Relaxed structures: Pbam Bi2Al4O9(100) on P42/mnm CoF2(100)

1 cell of Bi2Al4O9(100) on 3 of CoF2(100), with [001] along [01-1]; the film is strained by −0.3% and −3.6% in the plane and +2.1% along its normal. The learned potential PET-MAD placed the film on the substrate, for up to three pairs of terminations. DFT then relaxed up to 6 Å on each side of the interface, with the rest of the substrate held and the rest of the film rigid, and the same atoms of each slab alone.

The interface (20 Al, 10 Bi, 24 Co, 48 F and 45 O atoms), relaxed in r2SCAN+rVV10:
147
Lattice="3.1789 4.6316 0 -6.3578 4.6316 0 0 0 53.76" pbc="T T F"
F -0.003 1.695 6.561
F -3.181 6.327 6.561
F -0.003 6.327 6.561
Co -1.591 2.273 7.516
Co -4.77 6.904 7.516
Co -1.591 6.904 7.516
F -3.179 3.332 8.393
F 0 3.332 8.393
F -3.179 7.963 8.393
F -4.769 5.594 9.013
F -1.59 5.594 9.013
F 1.589 5.594 9.013
Co -0.001 0.003 9.893
Co -3.179 4.634 9.893
Co -0.001 4.634 9.893
F -4.77 3.704 10.792
F -1.591 3.704 10.792
F 1.588 3.704 10.792
F 0 1.393 11.329
F -3.179 6.025 11.329
F 0 6.025 11.329
Co -1.589 2.316 12.234
Co 1.589 2.316 12.234
Co -1.589 6.947 12.234
F -3.179 3.226 13.144
F 0 3.226 13.144
F -3.179 7.858 13.144
F -4.768 5.542 13.64
F -1.589 5.542 13.64
F 1.589 5.542 13.64
Co 0 0 14.55
Co -3.179 4.632 14.55
Co 0 4.632 14.55
F -4.768 3.721 15.46
F -1.589 3.721 15.46
F 1.589 3.721 15.46
F 0 1.405 15.955
F -3.179 6.037 15.955
F 0 6.037 15.955
Co -1.589 2.316 16.866
Co 1.589 2.316 16.866
Co -1.589 6.947 16.866
F -3.179 3.226 17.776
F 0 3.226 17.776
F -3.179 7.858 17.776
F -4.768 5.542 18.271
F -1.589 5.542 18.271
F 1.589 5.542 18.271
Co 0 0 19.182
Co -3.179 4.632 19.182
Co 0 4.632 19.182
F -4.768 3.713 20.089
F -1.588 3.717 20.095
F 1.587 3.722 20.098
F 0.001 1.383 20.646
F -3.188 6.025 20.63
F 0.006 6.026 20.623
Co -1.595 2.326 21.527
Co 1.591 2.339 21.528
Co -1.588 6.954 21.521
F -3.182 3.277 22.415
F -0.012 3.266 22.428
F -3.168 7.929 22.403
F -1.581 5.621 22.994
F -4.753 5.673 23.043
F 1.561 5.67 23.065
Co -0.002 0.027 23.877
Co -3.176 4.61 23.905
Co -0.002 4.581 23.937
F 1.621 3.879 24.779
F -4.788 3.963 24.834
F -1.601 4.094 24.924
Bi -3.373 6.684 26.489
O 1.65 3.024 27.7
O -2.061 7.5 27.807
O 0.023 0.775 27.914
O -3.523 5.205 27.898
Al -3.969 3.705 28.611
Al -5.176 6.277 28.891
Al -3.575 8.621 28.851
O -2.803 2.703 29.298
O -5.027 4.457 29.937
O -3.752 7.024 29.949
O 0.058 2.469 30.07
O 1.667 4.799 30.067
Al -1.598 1.92 30.239
Bi -1.969 5.748 30.31
Bi 1.207 3.402 31.593
Al -4.737 4.23 31.721
O -0.518 4.673 31.825
O -1.988 2.256 31.911
O -3.09 4.812 31.898
O -1.552 7.102 31.922
Al -1.814 3.792 32.912
O -5.75 4.995 32.921
Al -0.153 6.192 32.939
O -0.45 2.882 33.925
O 1.116 5.183 33.941
O -3.149 3.094 33.991
O -1.448 5.321 34.015
Al -0.405 1.113 34.116
Bi -3.176 6.553 34.248
Bi 0.006 4.239 35.526
Al -3.586 3.427 35.659
O 0.03 0.78 35.784
O 1.731 3.006 35.76
O -3.629 5.196 35.849
O -2.064 7.496 35.831
Al -3.332 8.508 36.836
O -2.573 2.673 36.852
Al -4.992 6.108 36.864
O 0.099 2.482 37.871
O -5.175 4.572 37.914
O 1.664 4.786 37.852
O -3.695 6.978 37.941
Al -1.56 1.922 38.046
Bi -1.969 5.745 38.175
Bi 1.209 3.428 39.454
Al -4.738 4.24 39.581
O -1.998 2.257 39.713
O -0.517 4.662 39.687
O -3.079 4.798 39.756
O -1.516 7.103 39.776
Al -1.814 3.792 40.765
O -5.75 4.995 40.774
Al -0.153 6.192 40.792
O -0.412 2.877 41.792
O -3.164 3.106 41.779
O 1.115 5.176 41.79
O -1.461 5.304 41.869
Al -0.419 1.115 41.981
Bi -3.175 6.579 42.091
Al -3.508 3.465 43.448
Bi -0.01 4.236 43.406
O -3.688 5.21 43.623
O -1.955 7.453 43.621
O -0.166 0.871 43.776
O 1.809 2.994 43.765
O -2.215 2.807 44.365
Al -3.054 8.28 44.758
Al -4.785 6.034 44.875
Al -1.193 1.667 45.103
O -5.221 4.603 45.784
O 0.123 2.486 45.872
O 1.247 5.016 45.973
O -3.623 7.017 45.98
Bi 1.403 3.399 47.199

The strained slab of Pbam Bi2Al4O9(100) alone (20 Al, 10 Bi and 45 O atoms), relaxed in r2SCAN+rVV10:
75
Lattice="3.1789 4.6316 0 -6.3578 4.6316 0 0 0 34.56" pbc="T T F"
Bi -3.362 6.586 6.932
O 1.658 2.962 8.137
O -3.219 4.971 8.146
O 0.085 0.745 8.339
O -2.093 7.498 8.259
Al -3.947 3.682 9.017
Al -3.535 8.578 9.25
Al 1.092 1.699 9.369
O -2.923 2.555 9.767
O -4.974 4.48 10.347
O -3.772 6.987 10.363
O -0.007 2.526 10.505
O 1.727 4.775 10.502
Al -1.635 1.888 10.685
Bi -1.955 5.744 10.726
Bi 1.21 3.406 12.034
Al -4.72 4.234 12.146
O -0.502 4.68 12.254
O -3.075 4.806 12.341
O -1.555 7.104 12.339
O -1.982 2.249 12.353
Al -1.81 3.791 13.342
O -5.746 4.994 13.35
Al -0.149 6.191 13.368
O -0.446 2.881 14.354
O -3.145 3.094 14.421
O 1.119 5.182 14.371
O -1.444 5.32 14.445
Al -0.401 1.112 14.546
Bi -3.172 6.552 14.678
Bi 0.009 4.238 15.956
Al -3.583 3.426 16.088
O 0.034 0.779 16.214
O 1.735 3.005 16.19
O -3.625 5.195 16.279
O -2.061 7.495 16.261
O -2.569 2.672 17.282
Al -4.988 6.107 17.294
Al -3.328 8.507 17.266
O 0.102 2.481 18.301
O -5.171 4.571 18.344
O 1.668 4.785 18.282
O -3.692 6.977 18.37
Al -1.556 1.921 18.476
Bi -1.966 5.744 18.605
Bi 1.213 3.427 19.884
Al -4.734 4.239 20.011
O -1.994 2.256 20.142
O -0.514 4.661 20.117
O -3.075 4.797 20.186
O -1.512 7.102 20.206
Al -1.81 3.791 21.195
O -5.746 4.994 21.203
Al -0.149 6.191 21.221
O -0.408 2.876 22.221
O -3.16 3.105 22.209
O 1.119 5.176 22.22
O -1.457 5.304 22.299
Al -0.416 1.114 22.41
Bi -3.172 6.578 22.521
Bi -0.006 4.235 23.836
Al -3.505 3.464 23.877
O -3.685 5.21 24.053
O -1.952 7.452 24.05
O -0.162 0.87 24.206
O 1.813 2.993 24.194
O -2.211 2.806 24.795
Al -3.05 8.279 25.187
Al -4.781 6.033 25.305
Al -1.189 1.667 25.533
O -5.217 4.602 26.214
O 0.127 2.485 26.302
O 1.251 5.015 26.403
O -3.62 7.016 26.41
Bi 1.406 3.398 27.628
